Relaxed structures from a DFT study of the reaction O-H* + SiH3(NiPr2) → O-SiH3* + HNiPr2 (first ligand exchange) on hydroxylated α-Al2O3(0001), with 15.3 bridging OH per nm²

They can include metastable forms and reference structures, such as a clean host or a free molecule. Learned potentials proposed many of the starting structures, and made any amorphous part.

A slab (Al49C6H38NO84Si), relaxed in r2SCAN+rVV10 with the first 35 atoms held:
179
Lattice="12.5758 0 0 -6.2879 10.891 0 0 0 25" pbc="T T F"
Al 0.001 0 6
Al 8.085 1.556 6
Al 3.594 3.112 6
Al -0.897 4.668 6
Al 7.187 6.224 6
Al 2.696 7.78 6
Al -1.796 9.335 6
O 11.002 0.59 6.137
O 1.299 1.069 6.137
O 3.871 1.453 6.137
O 6.511 2.146 6.137
O 9.383 2.625 6.137
O -0.621 3.009 6.137
O 2.019 3.702 6.137
O 4.892 4.181 6.137
O 7.464 4.565 6.137
O -2.472 5.258 6.137
O 0.401 5.737 6.137
O 2.972 6.121 6.137
O 5.612 6.814 6.137
O -4.091 7.293 6.137
O -1.519 7.677 6.137
O 1.121 8.369 6.137
O 3.994 8.848 6.137
O 6.565 9.233 6.137
O -3.37 9.925 6.137
O -0.498 10.404 6.137
O 2.074 10.789 6.137
Al 5.391 1.038 7.002
Al 0.899 2.594 7.002
Al 8.984 4.149 7.002
Al 4.492 5.705 7.002
Al 0.001 7.261 7.002
Al -4.491 8.817 7.002
Al 3.594 10.373 7.002
Al 2.696 0.519 7.281
Al 10.78 2.075 7.281
Al 6.289 3.631 7.28
Al 1.797 5.187 7.281
Al -2.694 6.743 7.281
Al 5.39 8.298 7.281
Al 0.899 9.854 7.281
O 4.275 0.066 8.28
O 6.789 0.56 8.278
O 9.598 0.933 8.279
O -0.216 1.621 8.281
O 2.297 2.115 8.278
O 5.106 2.489 8.278
O 7.868 3.177 8.28
O 10.382 3.671 8.278
O 0.614 4.044 8.278
O 3.377 4.733 8.28
O 5.891 5.227 8.277
O 8.699 5.6 8.278
O -1.115 6.289 8.28
O 1.399 6.782 8.277
O 4.208 7.157 8.279
O 6.97 7.845 8.28
O -3.092 8.339 8.278
O -0.284 8.712 8.278
O 2.479 9.401 8.28
O 4.992 9.895 8.279
O -4.775 10.268 8.279
Al 3.594 3.111 9.15
Al 7.187 6.222 9.149
Al -1.796 9.334 9.15
Al 8.086 1.555 9.15
Al -0.897 4.666 9.151
Al 2.695 7.778 9.152
Al -6.286 10.889 9.152
Al 5.387 1.04 9.61
Al 0.896 2.594 9.611
Al 8.981 4.15 9.611
Al 4.488 5.706 9.612
Al -0.002 7.261 9.611
Al -4.495 8.818 9.611
Al 3.591 10.373 9.611
O 8.36 0.122 10.462
O 11.185 0.476 10.472
O 1.112 0.964 10.466
O 3.869 1.678 10.463
O 6.693 2.035 10.468
O 9.197 2.521 10.466
O -0.623 3.232 10.464
O 2.202 3.59 10.466
O 4.706 4.076 10.464
O 7.462 4.788 10.462
O -2.288 5.145 10.468
O 0.213 5.631 10.465
O 2.97 6.345 10.463
O 5.794 6.701 10.469
O 8.301 7.186 10.463
O -1.521 7.901 10.464
O 1.304 8.257 10.465
O 3.807 8.744 10.467
O 6.563 9.456 10.463
O -3.187 9.813 10.467
O -0.685 10.3 10.465
Al 2.697 0.52 11.386
Al 10.781 2.073 11.388
Al 6.289 3.63 11.388
Al 1.797 5.187 11.386
Al -2.692 6.741 11.386
Al 5.386 8.294 11.393
Al 0.897 9.852 11.381
Al 12.557 0.02 11.724
Al 8.061 1.577 11.72
Al 3.571 3.135 11.72
Al -0.919 4.688 11.723
Al 7.168 6.243 11.716
Al 2.677 7.796 11.724
Al -1.82 9.356 11.721
O 6.938 0.444 12.61
O 9.602 1.1 12.571
O -0.422 1.541 12.63
O 2.448 2.001 12.609
O 5.111 2.661 12.572
O 7.661 3.098 12.628
O -2.043 3.554 12.612
H 8.413 3.715 12.649
O 0.621 4.213 12.57
O 3.169 4.656 12.619
O 6.042 5.115 12.605
H 3.918 5.275 12.649
O 8.707 5.767 12.566
O -1.321 6.21 12.628
O 1.542 6.671 12.604
O 4.21 7.34 12.589
O 6.775 7.771 12.614
O -2.944 8.223 12.61
H 7.532 8.383 12.63
O -0.28 8.881 12.57
O 2.267 9.326 12.617
O 5.154 9.776 12.62
H 3.017 9.944 12.631
O -4.763 10.435 12.566
O -2.218 10.878 12.628
H 4.823 0.601 12.65
H 0.331 2.157 12.652
H -0.565 6.821 12.652
H 7.346 0.154 13.429
H 2.847 1.716 13.434
H -1.641 3.27 13.436
H 6.422 4.834 13.441
H 1.915 6.389 13.444
H -2.546 7.935 13.435
H 5.57 9.447 13.421
H 9.755 1.381 13.473
H 5.271 2.933 13.475
H 0.794 4.475 13.474
H 8.878 6.018 13.473
H 4.332 7.598 13.512
H -0.123 9.163 13.471
H -4.595 10.696 13.471
H 3.912 10.252 14.655
H 6.565 7.067 14.837
H 2.337 8.386 15.005
H 4.705 5.241 15.077
H 2.396 5.937 15.326
H 2.438 10.719 15.504
C 3.359 10.135 15.587
N 4.156 7.761 15.767
C 2.983 8.681 15.84
H 5.665 9.195 15.766
Si 3.774 6.071 15.869
C 6.569 7.277 15.908
H 7.533 7.722 16.166
C 5.452 8.248 16.278
H 3.939 10.563 16.407
H 6.486 6.341 16.469
C 2.162 8.549 17.126
H 1.258 9.159 17.051
H 3.751 5.513 17.255
H 1.847 7.518 17.296
C 5.474 8.516 17.785
H 2.717 8.879 18.004
H 6.479 8.812 18.097
H 4.791 9.313 18.072
H 5.198 7.614 18.338

A slab (Al49C6H38NO84Si), relaxed in r2SCAN+rVV10 with the first 35 atoms held:
179
Lattice="12.5758 0 0 -6.2879 10.891 0 0 0 25" pbc="T T F"
Al 0.001 0 6
Al 8.085 1.556 6
Al 3.594 3.112 6
Al -0.897 4.668 6
Al 7.187 6.224 6
Al 2.696 7.78 6
Al -1.796 9.335 6
O 11.002 0.59 6.137
O 1.299 1.069 6.137
O 3.871 1.453 6.137
O 6.511 2.146 6.137
O 9.383 2.625 6.137
O -0.621 3.009 6.137
O 2.019 3.702 6.137
O 4.892 4.181 6.137
O 7.464 4.565 6.137
O -2.472 5.258 6.137
O 0.401 5.737 6.137
O 2.972 6.121 6.137
O 5.612 6.814 6.137
O -4.091 7.293 6.137
O -1.519 7.677 6.137
O 1.121 8.369 6.137
O 3.994 8.848 6.137
O 6.565 9.233 6.137
O -3.37 9.925 6.137
O -0.498 10.404 6.137
O 2.074 10.789 6.137
Al 5.391 1.038 7.002
Al 0.899 2.594 7.002
Al 8.984 4.149 7.002
Al 4.492 5.705 7.002
Al 0.001 7.261 7.002
Al -4.491 8.817 7.002
Al 3.594 10.373 7.002
Al 2.695 0.519 7.281
Al 10.78 2.075 7.281
Al 6.288 3.631 7.28
Al 1.797 5.187 7.281
Al -2.694 6.743 7.281
Al 5.39 8.298 7.281
Al 0.899 9.854 7.281
O 4.275 0.065 8.28
O 6.789 0.559 8.278
O 9.598 0.933 8.279
O -0.216 1.621 8.281
O 2.297 2.115 8.278
O 5.106 2.488 8.278
O 7.868 3.177 8.28
O 10.382 3.671 8.278
O 0.615 4.044 8.279
O 3.377 4.733 8.28
O 5.89 5.226 8.277
O 8.7 5.6 8.278
O -1.115 6.289 8.281
O 1.399 6.782 8.278
O 4.207 7.156 8.278
O 6.97 7.844 8.28
O -3.092 8.338 8.278
O -0.284 8.712 8.278
O 2.478 9.401 8.28
O 4.992 9.895 8.278
O -4.774 10.268 8.279
Al 8.086 1.555 9.15
Al 7.187 6.222 9.149
Al 3.594 3.11 9.151
Al -0.896 4.666 9.152
Al 2.696 7.779 9.151
Al -1.795 9.334 9.15
Al -6.286 10.889 9.151
Al 5.386 1.039 9.611
Al 0.896 2.594 9.612
Al 8.981 4.15 9.611
Al 4.488 5.705 9.611
Al -0.002 7.261 9.611
Al -4.494 8.817 9.611
Al 3.591 10.374 9.61
O 8.36 0.121 10.464
O 11.184 0.478 10.47
O 1.111 0.964 10.467
O 3.868 1.676 10.464
O 6.693 2.033 10.468
O 9.196 2.521 10.465
O -0.622 3.232 10.465
O 2.202 3.59 10.468
O 4.705 4.074 10.463
O 7.461 4.788 10.461
O -2.288 5.144 10.469
O 0.214 5.631 10.466
O 2.973 6.345 10.466
O 5.793 6.701 10.467
O 8.3 7.186 10.464
O -1.521 7.9 10.464
O 1.304 8.257 10.466
O 3.805 8.744 10.464
O 6.563 9.455 10.461
O -3.187 9.813 10.468
O -0.685 10.3 10.466
Al 2.696 0.518 11.388
Al 10.781 2.073 11.387
Al 6.288 3.629 11.386
Al 1.798 5.186 11.389
Al -2.693 6.74 11.387
Al 5.388 8.295 11.386
Al 0.897 9.852 11.383
Al 12.554 0.018 11.723
Al 8.061 1.577 11.719
Al 3.571 3.133 11.721
Al -0.919 4.687 11.724
Al 7.165 6.241 11.717
Al 2.675 7.798 11.722
Al -1.82 9.355 11.722
O 6.94 0.442 12.612
O 9.601 1.104 12.571
O -0.423 1.538 12.633
O 2.446 2 12.608
O 5.111 2.655 12.569
O 7.66 3.097 12.628
O -2.041 3.553 12.615
O 0.621 4.212 12.572
O 3.171 4.653 12.626
O 6.035 5.112 12.596
O 8.704 5.765 12.568
O -1.321 6.209 12.629
O 1.545 6.669 12.604
H -0.566 6.822 12.65
O 4.211 7.343 12.591
O 6.771 7.765 12.617
O -2.944 8.222 12.612
H 7.524 8.38 12.628
O -0.279 8.881 12.571
O 2.269 9.323 12.625
O 5.144 9.775 12.607
H 3.02 9.941 12.631
O -4.767 10.432 12.566
O -2.219 10.876 12.63
H 4.821 0.601 12.651
H 0.331 2.151 12.655
H 8.409 3.716 12.651
H 3.921 5.27 12.66
H 7.355 0.152 13.428
H 2.842 1.716 13.436
H -1.634 3.265 13.435
H 6.399 4.845 13.442
H 1.938 6.397 13.438
H -2.542 7.933 13.435
H 5.543 9.467 13.426
H 9.746 1.402 13.469
H 5.28 2.918 13.473
H 0.793 4.482 13.474
H 8.866 6.027 13.473
H 4.35 7.683 13.48
H -0.122 9.161 13.472
H -4.602 10.673 13.477
H 3.84 10.394 14.652
H 6.778 8.5 14.994
H 2.733 6.226 15.134
H 5.099 5.66 15.222
H 2.399 8.518 15.32
H 6.047 10.096 15.27
H 8.724 0.028 15.592
C 3.378 10.364 15.638
C 6.479 9.222 15.76
Si 3.988 6.36 15.91
N 4.29 8.061 16.022
C 3.088 8.93 16.066
H -5.201 9.552 16.293
H 4.022 10.884 16.352
C 5.486 8.579 16.728
H 6.592 6.714 16.92
H 3.759 5.65 17.204
C 2.401 8.893 17.432
H 5.143 9.347 17.431
H 1.5 9.51 17.431
C 6.19 7.508 17.556
H 2.114 7.875 17.701
H 7.033 7.948 18.092
H 3.062 9.275 18.215
H 5.519 7.059 18.29

A slab (Al49C6H38NO84Si), relaxed in r2SCAN+rVV10 with the first 35 atoms held:
179
Lattice="12.5758 0 0 -6.2879 10.891 0 0 0 25" pbc="T T F"
Al 0.001 0 6
Al 8.085 1.556 6
Al 3.594 3.112 6
Al -0.897 4.668 6
Al 7.187 6.224 6
Al 2.696 7.78 6
Al -1.796 9.335 6
O 11.002 0.59 6.137
O 1.299 1.069 6.137
O 3.871 1.453 6.137
O 6.511 2.146 6.137
O 9.383 2.625 6.137
O -0.621 3.009 6.137
O 2.019 3.702 6.137
O 4.892 4.181 6.137
O 7.464 4.565 6.137
O -2.472 5.258 6.137
O 0.401 5.737 6.137
O 2.972 6.121 6.137
O 5.612 6.814 6.137
O -4.091 7.293 6.137
O -1.519 7.677 6.137
O 1.121 8.369 6.137
O 3.994 8.848 6.137
O 6.565 9.233 6.137
O -3.37 9.925 6.137
O -0.498 10.404 6.137
O 2.074 10.789 6.137
Al 5.391 1.038 7.002
Al 0.899 2.594 7.002
Al 8.984 4.149 7.002
Al 4.492 5.705 7.002
Al 0.001 7.261 7.002
Al -4.491 8.817 7.002
Al 3.594 10.373 7.002
Al 2.696 0.519 7.281
Al 10.78 2.075 7.28
Al 6.289 3.631 7.28
Al 1.797 5.187 7.281
Al -2.694 6.743 7.281
Al 5.39 8.298 7.281
Al 0.899 9.854 7.281
O 4.275 0.065 8.28
O 6.789 0.559 8.278
O 9.598 0.932 8.278
O -0.216 1.621 8.28
O 2.297 2.115 8.278
O 5.107 2.489 8.278
O 7.868 3.177 8.28
O 10.381 3.671 8.278
O 0.615 4.044 8.278
O 3.377 4.733 8.28
O 5.89 5.227 8.278
O 8.699 5.601 8.278
O -1.114 6.289 8.28
O 1.398 6.781 8.278
O 4.208 7.156 8.279
O 6.97 7.845 8.281
O -3.093 8.338 8.278
O -0.284 8.712 8.278
O 2.479 9.4 8.28
O 4.992 9.894 8.278
O -4.775 10.268 8.279
Al 3.595 3.11 9.149
Al 0.001 -0.001 9.151
Al 8.086 1.555 9.15
Al -0.897 4.666 9.151
Al 7.187 6.223 9.151
Al 2.695 7.777 9.15
Al -1.795 9.333 9.151
Al 5.388 1.038 9.61
Al 0.896 2.596 9.611
Al 8.98 4.151 9.61
Al 4.488 5.707 9.612
Al -0.002 7.26 9.613
Al -4.495 8.818 9.612
Al 3.59 10.372 9.611
O 8.359 0.12 10.464
O 11.185 0.478 10.468
O 1.111 0.965 10.465
O 3.871 1.677 10.459
O 6.693 2.033 10.468
O 9.193 2.518 10.462
O -0.624 3.231 10.461
O 2.202 3.591 10.469
O 4.707 4.077 10.466
O 7.463 4.789 10.464
O -2.289 5.148 10.465
O 0.212 5.628 10.468
O 2.97 6.342 10.462
O 5.795 6.702 10.469
O 8.298 7.189 10.467
O -1.521 7.899 10.464
O 1.305 8.258 10.464
O 3.807 8.743 10.467
O 6.563 9.457 10.466
O -3.187 9.813 10.469
O -0.685 10.299 10.466
Al 2.697 0.519 11.382
Al 10.776 2.074 11.383
Al 6.291 3.63 11.385
Al 1.795 5.183 11.396
Al -2.694 6.74 11.386
Al 5.39 8.298 11.39
Al 0.899 9.851 11.386
Al 12.554 0.023 11.723
Al 8.061 1.574 11.722
Al 3.575 3.134 11.717
Al -0.921 4.686 11.722
Al 7.162 6.245 11.722
Al 2.672 7.797 11.719
Al -1.819 9.356 11.723
O 6.938 0.441 12.611
H 4.824 0.599 12.649
O 9.602 1.098 12.569
O -0.424 1.549 12.627
O 2.454 1.999 12.598
H 0.317 2.179 12.623
O 5.114 2.655 12.568
O 7.664 3.097 12.628
O 10.511 3.557 12.584
H 8.421 3.707 12.644
O 0.614 4.208 12.58
O 3.17 4.648 12.633
O 6.043 5.109 12.613
O 8.702 5.771 12.572
O -1.325 6.205 12.633
O 1.541 6.666 12.592
O 4.212 7.322 12.568
O 6.762 7.766 12.63
O -2.941 8.222 12.613
O -0.277 8.877 12.566
O 2.27 9.317 12.629
O 5.142 9.782 12.613
O -4.769 10.44 12.571
O -2.219 10.878 12.629
H 3.917 5.27 12.659
H -0.566 6.813 12.658
H 7.515 8.381 12.651
H 3.025 9.931 12.651
H 7.338 0.151 13.434
H 2.858 1.704 13.417
H -1.708 3.301 13.437
H 6.457 4.818 13.43
H 1.919 6.393 13.432
H -2.534 7.935 13.434
H 5.54 9.491 13.437
H 9.77 1.364 13.472
H 5.281 2.928 13.47
H 0.761 4.425 13.504
H 8.86 6.052 13.472
H 4.368 7.568 13.479
H -0.104 9.128 13.473
H -4.602 10.71 13.474
H 1.139 2.105 14.766
H -0.982 2.86 15.189
H -1.52 4.554 15.208
H 2.614 6.135 15.204
H 2.821 3.798 15.476
H 0.301 6.848 15.454
H 2.516 1.397 15.633
C 1.642 2.048 15.731
C -1.327 3.675 15.831
Si 1.411 6.082 16.076
C 2.096 3.425 16.209
N 0.997 4.415 16.214
H 10.31 3.37 16.301
H 0.971 1.566 16.447
C -0.259 4.001 16.872
H 1.769 6.782 17.346
H -0.045 3.092 17.443
H -1.04 5.972 17.376
H 3.613 2.614 17.541
C 2.785 3.326 17.571
H 3.18 4.296 17.883
C -0.772 5.034 17.872
H 2.082 2.986 18.337
H -1.672 4.663 18.366
H -0.026 5.25 18.637

A slab (Al49C6H38NO84Si), relaxed in r2SCAN+rVV10 with the first 35 atoms held:
179
Lattice="12.5758 0 0 -6.2879 10.891 0 0 0 25" pbc="T T F"
Al 0.001 0 6
Al 8.085 1.556 6
Al 3.594 3.112 6
Al -0.897 4.668 6
Al 7.187 6.224 6
Al 2.696 7.78 6
Al -1.796 9.335 6
O 11.002 0.59 6.137
O 1.299 1.069 6.137
O 3.871 1.453 6.137
O 6.511 2.146 6.137
O 9.383 2.625 6.137
O -0.621 3.009 6.137
O 2.019 3.702 6.137
O 4.892 4.181 6.137
O 7.464 4.565 6.137
O -2.472 5.258 6.137
O 0.401 5.737 6.137
O 2.972 6.121 6.137
O 5.612 6.814 6.137
O -4.091 7.293 6.137
O -1.519 7.677 6.137
O 1.121 8.369 6.137
O 3.994 8.848 6.137
O 6.565 9.233 6.137
O -3.37 9.925 6.137
O -0.498 10.404 6.137
O 2.074 10.788 6.137
Al 5.39 1.038 7.002
Al 0.899 2.594 7.002
Al 8.984 4.149 7.002
Al 4.492 5.705 7.002
Al 0.001 7.261 7.002
Al -4.49 8.817 7.002
Al 3.594 10.373 7.002
Al 2.695 0.519 7.281
Al 10.78 2.075 7.281
Al 6.289 3.631 7.281
Al 1.797 5.187 7.281
Al -2.694 6.743 7.281
Al 5.39 8.299 7.281
Al 0.899 9.854 7.281
O 4.275 0.066 8.281
O 6.788 0.559 8.278
O 9.598 0.933 8.279
O -0.216 1.621 8.282
O 2.297 2.115 8.278
O 5.106 2.489 8.279
O 7.868 3.177 8.281
O 10.382 3.671 8.278
O 0.614 4.044 8.279
O 3.377 4.733 8.28
O 5.89 5.227 8.277
O 8.7 5.6 8.278
O -1.115 6.289 8.281
O 1.399 6.782 8.278
O 4.207 7.157 8.279
O 6.97 7.845 8.28
O -3.092 8.339 8.278
O -0.284 8.712 8.279
O 2.479 9.401 8.281
O 4.992 9.895 8.279
O -4.775 10.268 8.279
Al 7.187 6.222 9.148
Al 8.086 1.554 9.15
Al 3.594 3.111 9.15
Al -0.897 4.666 9.152
Al 2.695 7.778 9.152
Al -1.796 9.334 9.15
Al -6.286 10.889 9.153
Al 5.387 1.039 9.611
Al 0.895 2.594 9.612
Al 8.981 4.15 9.611
Al 4.488 5.706 9.612
Al -0.002 7.261 9.611
Al -4.495 8.818 9.612
Al 3.591 10.373 9.611
O 8.359 0.122 10.462
O 11.184 0.476 10.473
O 1.112 0.964 10.467
O 3.869 1.677 10.464
O 6.693 2.034 10.469
O 9.197 2.52 10.466
O -0.623 3.232 10.465
O 2.202 3.589 10.467
O 4.706 4.076 10.464
O 7.462 4.789 10.462
O -2.289 5.144 10.469
O 0.213 5.631 10.466
O 2.97 6.345 10.464
O 5.794 6.701 10.469
O 8.3 7.187 10.463
O -1.52 7.901 10.464
O 1.304 8.257 10.466
O 3.806 8.744 10.467
O 6.563 9.456 10.464
O -3.188 9.813 10.469
O -0.686 10.3 10.465
Al 2.697 0.519 11.387
Al 10.781 2.073 11.388
Al 6.289 3.63 11.388
Al 1.797 5.187 11.387
Al -2.692 6.741 11.386
Al 5.385 8.294 11.392
Al 0.897 9.852 11.381
Al 12.556 0.019 11.724
Al 8.061 1.577 11.72
Al 3.571 3.134 11.72
Al -0.92 4.688 11.724
Al 7.167 6.243 11.716
Al 2.677 7.797 11.725
Al -1.82 9.356 11.721
O 6.937 0.444 12.61
O 9.602 1.1 12.571
O -0.423 1.541 12.631
O 2.447 2.001 12.61
O 5.111 2.661 12.572
O 7.661 3.098 12.628
O -2.044 3.554 12.613
H 8.413 3.714 12.65
O 0.621 4.213 12.571
O 3.169 4.656 12.619
O 6.042 5.115 12.605
H 3.918 5.275 12.649
O 8.706 5.767 12.567
O -1.321 6.21 12.629
O 1.542 6.671 12.605
O 4.21 7.341 12.589
O 6.774 7.771 12.614
O -2.943 8.223 12.611
H 7.53 8.383 12.63
O -0.28 8.881 12.57
O 2.267 9.326 12.617
O 5.153 9.776 12.618
H 3.017 9.944 12.631
O -4.765 10.435 12.57
O -2.218 10.878 12.629
H 4.823 0.601 12.651
H 0.33 2.157 12.652
H -0.566 6.821 12.651
H 7.346 0.155 13.429
H 2.847 1.717 13.435
H -1.642 3.269 13.437
H 6.42 4.834 13.441
H 1.916 6.39 13.445
H -2.543 7.933 13.434
H 5.567 9.445 13.419
H 9.754 1.381 13.473
H 5.271 2.933 13.475
H 0.795 4.474 13.475
H 8.876 6.019 13.474
H 4.334 7.599 13.512
H -0.122 9.161 13.471
H -4.601 10.701 13.474
H 3.944 10.275 14.645
H 6.585 7.053 14.823
H 2.362 8.414 14.994
H 4.708 5.247 15.072
H 2.407 5.964 15.326
H 2.475 10.744 15.499
C 3.393 10.157 15.578
N 4.181 7.778 15.748
H 5.706 9.197 15.729
C 3.013 8.703 15.827
Si 3.787 6.091 15.862
C 6.59 7.272 15.891
H 7.558 7.707 16.149
C 5.484 8.258 16.251
H 3.977 10.581 16.398
H 6.495 6.341 16.461
H 1.295 9.189 17.048
C 2.196 8.572 17.116
H 3.766 5.542 17.251
H 1.873 7.542 17.284
C 5.512 8.54 17.756
H 2.757 8.895 17.994
H 4.833 9.342 18.039
H 6.518 8.832 18.062
H 5.232 7.644 18.316

A slab (Al49H23O84Si), relaxed in r2SCAN+rVV10 with the first 35 atoms held:
157
Lattice="12.5758 0 0 -6.2879 10.891 0 0 0 25" pbc="T T F"
Al 0.001 0 6
Al 8.085 1.556 6
Al 3.594 3.112 6
Al -0.897 4.668 6
Al 7.187 6.224 6
Al 2.696 7.78 6
Al -1.796 9.335 6
O 11.002 0.59 6.137
O 1.299 1.069 6.137
O 3.871 1.453 6.137
O 6.511 2.146 6.137
O 9.383 2.625 6.137
O -0.621 3.009 6.137
O 2.019 3.702 6.137
O 4.892 4.181 6.137
O 7.464 4.565 6.137
O -2.472 5.258 6.137
O 0.401 5.737 6.137
O 2.972 6.121 6.137
O 5.612 6.814 6.137
O -4.091 7.293 6.137
O -1.519 7.677 6.137
O 1.121 8.369 6.137
O 3.994 8.848 6.137
O 6.565 9.233 6.137
O -3.37 9.925 6.137
O -0.498 10.404 6.137
O 2.074 10.789 6.137
Al 5.391 1.038 7.002
Al 0.899 2.594 7.002
Al 8.984 4.149 7.002
Al 4.492 5.705 7.002
Al 0.001 7.261 7.002
Al -4.491 8.817 7.002
Al 3.594 10.373 7.002
Al 2.696 0.519 7.28
Al 10.78 2.075 7.281
Al 6.289 3.631 7.281
Al 1.797 5.187 7.281
Al -2.694 6.742 7.281
Al 5.391 8.299 7.281
Al 0.899 9.855 7.28
O 4.276 0.065 8.279
O 6.79 0.559 8.278
O 9.598 0.933 8.279
O -0.215 1.622 8.279
O 2.298 2.115 8.277
O 5.107 2.488 8.278
O 7.868 3.177 8.281
O 10.381 3.671 8.277
O 0.616 4.047 8.28
O 3.377 4.735 8.283
O 5.89 5.226 8.276
O 8.699 5.6 8.278
O -1.112 6.288 8.282
O 1.4 6.783 8.279
O 4.205 7.154 8.282
O 6.97 7.845 8.278
O -3.092 8.338 8.277
O -0.282 8.711 8.279
O 2.478 9.402 8.279
O 4.992 9.895 8.277
O -4.774 10.268 8.278
Al 7.186 6.221 9.149
Al 2.693 7.782 9.147
Al -1.794 9.333 9.148
Al 0.002 0.001 9.151
Al 8.086 1.555 9.152
Al 3.595 3.11 9.15
Al -0.898 4.664 9.151
Al 5.389 1.037 9.611
Al 0.897 2.596 9.612
Al 8.98 4.149 9.611
Al 4.486 5.705 9.615
Al -0.001 7.26 9.613
Al -4.494 8.818 9.609
Al 3.593 10.376 9.611
O 8.362 0.119 10.465
O 11.187 0.48 10.466
O 1.113 0.966 10.465
O 3.87 1.674 10.463
O 6.696 2.031 10.469
O 9.197 2.52 10.466
O -0.624 3.236 10.458
O 2.207 3.588 10.465
O 4.708 4.075 10.465
O 7.462 4.788 10.464
O -2.287 5.147 10.465
O 0.222 5.639 10.48
O 2.958 6.341 10.48
O 5.799 6.701 10.46
O 8.297 7.187 10.462
O -1.522 7.898 10.462
O 1.307 8.257 10.47
O 3.808 8.742 10.459
O 6.565 9.458 10.46
O -3.186 9.814 10.464
O -0.683 10.298 10.465
Al 2.696 0.517 11.387
Al 10.782 2.077 11.387
Al 6.292 3.628 11.389
Al 1.804 5.174 11.406
Al -2.703 6.74 11.381
Al 5.399 8.301 11.383
Al 0.902 9.851 11.386
Al 12.554 0.023 11.723
Al 8.065 1.574 11.725
Al 3.577 3.126 11.719
Al -0.917 4.694 11.721
Al 7.161 6.243 11.721
Al 2.689 7.795 11.711
Al -1.821 9.356 11.716
O 0.626 4.215 12.549
O 4.238 7.324 12.533
O 6.943 0.435 12.61
H 4.82 0.601 12.649
O 9.607 1.103 12.569
O -0.421 1.546 12.624
O 2.446 1.999 12.607
H 0.335 2.157 12.639
O 5.117 2.65 12.567
O 7.661 3.096 12.628
O -2.041 3.564 12.61
O 3.174 4.643 12.625
O 6.035 5.112 12.608
O 8.703 5.766 12.565
O -1.324 6.22 12.623
H -0.618 6.886 12.595
O 6.769 7.768 12.623
O -2.948 8.225 12.602
H 7.525 8.379 12.646
O -0.28 8.872 12.562
O 2.275 9.305 12.632
O 5.138 9.783 12.602
O -4.768 10.436 12.565
O -2.219 10.874 12.626
H 8.413 3.712 12.651
H 3.921 5.265 12.653
O 1.594 6.687 12.693
H 3.032 9.916 12.668
H 7.326 0.156 13.444
H 2.83 1.721 13.441
H -1.653 3.283 13.442
H 6.415 4.841 13.446
H -2.57 7.948 13.44
H 5.509 9.49 13.438
H 9.776 1.355 13.476
H 5.281 2.907 13.474
H 0.815 4.386 13.474
H 8.872 6.02 13.471
H 4.401 7.489 13.461
H -0.132 9.128 13.473
H -4.599 10.682 13.473
Si 1.609 6.703 14.318
H 1.122 5.412 14.884
H 2.957 6.933 14.899
H 0.707 7.748 14.872
